Relaxed structures from a DFT study of these cases:
- bulk polar (Pca21) Hf0.5Zr0.5O2; ordered alloy, stress-free
- bulk rock-salt TaN; stress-free
- a shorted capacitor of polar (Pca21) Hf0.5Zr0.5O2 (001) between Ta-ended TaN(111) electrodes; 6 cation planes thick, ordered alloy, rock-salt TaN strained to fit the film, abrupt single-domain model

They can include metastable forms, forms that only their symmetry keeps from distorting, and reference structures, such as a clean host or a free molecule. Many lattices were held, and may come from another functional. Learned potentials proposed many of the starting structures, and made any amorphous part.

A periodic stack of film and electrode (18 Hf, 30 N, 72 O, 40 Ta and 18 Zr atoms), relaxed in r2SCAN+rVV10 with its third lattice vector free:
178
Lattice="5.2453 0 0 0.0046 15.1053 0 1.6681 1.3851 26.0038" pbc="T T T"
Hf 5.136 4.932 0.024
Zr 2.58 7.534 0.052
Hf 5.222 10.072 0.096
O 0.838 1.595 0.708
O 0.85 6.604 0.678
O 3.481 10.928 0.741
O 3.509 0.975 0.757
O 3.453 5.895 0.78
O 0.85 11.708 0.79
O 1.438 3.979 1.145
O 4.15 8.547 1.136
O 1.489 9.024 1.101
O 4.086 13.604 1.079
O 1.467 14.092 1.078
O 4.097 3.554 1.203
Hf 0.233 2.581 2.504
Zr 2.851 4.901 2.538
Hf 0.243 7.599 2.501
Zr 2.876 10.003 2.521
Hf 0.238 12.697 2.492
Zr 2.86 15.011 2.479
O 2.008 6.655 3.15
O 4.634 0.878 3.187
O 2.006 1.621 3.158
O 4.643 5.91 3.19
O 4.651 10.963 3.171
O 2.001 11.702 3.173
O 3.938 3.541 3.747
O 1.281 3.957 3.728
O 3.941 8.585 3.715
O 1.284 8.998 3.708
O 3.926 13.627 3.7
O 1.294 14.053 3.705
Zr 2.525 2.56 5.037
Hf 5.147 4.921 5.033
Zr 2.522 7.619 5.029
Hf 5.142 9.955 5.026
Zr 2.517 12.64 5.034
Hf 5.144 14.985 5.016
O 3.364 5.871 5.635
O 3.354 10.889 5.621
O 0.724 11.69 5.647
O 3.37 0.828 5.651
O 0.735 1.606 5.661
O 0.745 6.648 5.672
O 4.088 3.537 6.268
O 1.446 3.964 6.254
O 4.076 8.566 6.272
O 1.436 9.007 6.268
O 4.086 13.598 6.255
O 1.434 14.04 6.26
Hf 5.496 2.585 7.523
Zr 2.864 4.936 7.542
Hf 5.493 7.643 7.547
Hf 5.483 12.642 7.54
Zr 2.879 14.972 7.546
Zr 2.86 9.97 7.576
O 2.048 1.644 8.11
O 4.669 5.882 8.14
O 2.03 6.68 8.149
O 4.682 10.871 8.099
O 2.05 11.757 8.067
O 4.67 0.85 8.16
O 3.973 3.541 8.787
O 1.32 3.96 8.773
O 3.96 8.542 8.824
O 1.301 9.011 8.822
O 3.959 13.589 8.794
O 1.32 14.047 8.803
Zr 2.563 2.542 10.008
Hf 5.154 4.931 10.017
Hf 5.139 14.976 10.05
Zr 2.506 7.603 10.09
Hf 5.074 9.933 10.073
Zr 2.462 12.655 10.065
O 3.256 10.84 10.431
O 5.899 11.722 10.504
O 3.383 0.823 10.604
O 3.391 5.871 10.623
O 0.799 1.588 10.654
O 0.72 6.653 10.663
O 1.454 3.966 11.295
O 4.012 13.581 11.316
O 4.117 3.551 11.36
O 3.953 8.529 11.443
O 1.327 9.011 11.365
O 1.329 14.094 11.408
Hf 5.615 2.608 12.492
Zr 2.725 10.045 12.531
Hf 5.408 12.641 12.512
Zr 2.889 4.816 12.56
Hf 5.524 7.689 12.601
Zr 2.956 14.845 12.647
O 4.65 10.756 12.806
O 2.084 12.002 12.823
O 4.295 1.236 13.102
O 1.801 6.413 13.073
O 1.72 1.277 13.449
O 4.462 6.127 13.56
Ta 4.587 10.684 14.844
Ta 1.95 12.125 14.894
Ta 1.712 3.079 15.03
Ta 4.304 1.596 15.079
Ta 1.814 6.122 15.092
Ta 4.306 4.63 15.151
Ta 4.297 7.583 15.244
Ta 1.824 9.139 15.214
Ta 4.366 13.625 15.226
Ta 1.685 15.201 15.213
N 5.214 3.072 16.345
N 5.366 6.084 16.336
N 5.225 9.181 16.289
N 5.396 12.078 16.262
N 5.183 15.233 16.408
N 2.535 1.603 16.543
N 2.511 4.548 16.518
N 2.585 10.686 16.481
N 2.519 13.696 16.511
N 2.487 7.6 16.587
Ta 3.524 6.09 17.673
Ta 5.891 7.638 17.72
Ta 3.573 9.147 17.711
Ta 5.909 10.659 17.719
Ta 3.594 12.163 17.701
Ta 5.899 13.62 17.711
Ta 5.895 1.61 17.808
Ta 3.575 3.058 17.825
Ta 5.88 4.552 17.767
Ta 3.54 15.197 17.783
N 1.708 3.095 18.948
N 1.694 6.114 18.862
N 1.701 9.135 18.861
N 1.729 12.162 18.878
N 1.682 15.163 18.92
N 4.147 4.639 19.206
N 4.156 7.613 19.159
N 4.15 10.64 19.165
N 4.152 13.657 19.192
N 4.147 1.558 19.301
Ta 2.312 7.628 20.317
Ta 5.221 9.134 20.336
Ta 2.3 10.65 20.321
Ta 5.217 12.147 20.349
Ta 2.29 1.579 20.41
Ta 5.187 3.132 20.402
Ta 2.302 4.64 20.359
Ta 5.225 6.137 20.353
Ta 2.307 13.664 20.369
Ta 5.212 15.131 20.388
N 3.326 9.138 21.737
N 3.318 3.143 21.772
N 3.308 6.131 21.767
N 5.916 7.602 21.833
N 5.905 10.663 21.829
N 3.286 12.14 21.756
N 3.304 15.119 21.787
N 5.901 1.568 21.875
N 5.93 4.646 21.878
N 5.897 13.625 21.869
Ta 2.452 7.655 23.141
Ta 5.081 9.118 23.148
Ta 2.425 10.616 23.136
Ta 2.452 1.578 23.182
Ta 5.08 3.131 23.217
Ta 2.438 4.596 23.193
Ta 5.01 6.151 23.184
Ta 4.979 12.121 23.169
Ta 2.387 13.66 23.209
Ta 5.056 15.15 23.229
O 6.01 7.603 24.443
O 5.912 10.644 24.445
O 3.18 6.124 24.513
O 3.174 12.111 24.499
O 5.854 13.52 24.495
O 5.913 4.804 24.569
Zr 4.198 3.885 25.986
Zr 4.226 13.991 25.954
Hf 6.823 16.47 25.982
